Crystal record: NaBaInP2 (P-4m2)

NaBaInP2 was built from RbCaInP2 (P-4m2; itself a randomly generated crystal) by replacing Ca by Ba, then replacing Rb by Na.

PBEsol: plane-wave DFT (VASP), gave the structure
PET-OMAD-S: machine-learned potential, relaxed for itself
MS2: meta-GGA DFT (VASP), at the PBEsol geometry

Computing times, on virtual CPUs of a shared server
Method | k-points | One run
PBEsol (VASP) | 7×7×5 | 61 s on 1 CPU
MS2 (VASP) | 7×7×5 | 3.7 min on 1 CPU
PET-OMAD-S | n/a | under 1 s on 1 CPU
One run is the wall time to compute the 5-atom cell from scratch, at fixed geometry with those k-points, plus any analysis of its bands, orbitals and charges, which differs between methods.

A machine-learned potential finds that this structure, once disturbed, distorts and gains at least 229 meV per atom. The density of states is a broadened average over interpolated bands, and can be 20% or more from the value at the Fermi level itself. The orbitals' densities at the program's own Fermi level add up to more than the PBEsol density of states. Two such values in three are over 10% too low, and some by half. The formation energy's elemental references include orthorhombic P.

Formation energy (eV/atom): PBEsol gives −0.174, PET-OMAD-S gives −0.201
Volume per atom (Å³): PBEsol gives 33.31, PET-OMAD-S gives 34.14
Density of states at E_F (states/eV per atom): PBEsol gives 0.30, MS2 gives 0.13

It has no band gap in PBEsol, and the states at the Fermi level are mainly P p.

At 0 K, PET-OMAD-S finds it unstable, with imaginary vibration at the zone centre (down to 58i cm⁻¹).

data_NaBaInP2
_symmetry_space_group_name_H-M 'P-4m2'
_symmetry_Int_Tables_number 115
_cell_length_a 5.004
_cell_length_b 5.004
_cell_length_c 6.651
_cell_angle_alpha 90
_cell_angle_beta 90
_cell_angle_gamma 90
loop_
_atom_site_label
_atom_site_fract_x
_atom_site_fract_y
_atom_site_fract_z
P1 0.5 0 0.2346
Ba1 0.5 0.5 0
Na1 0 0 0.5
In1 0 0 0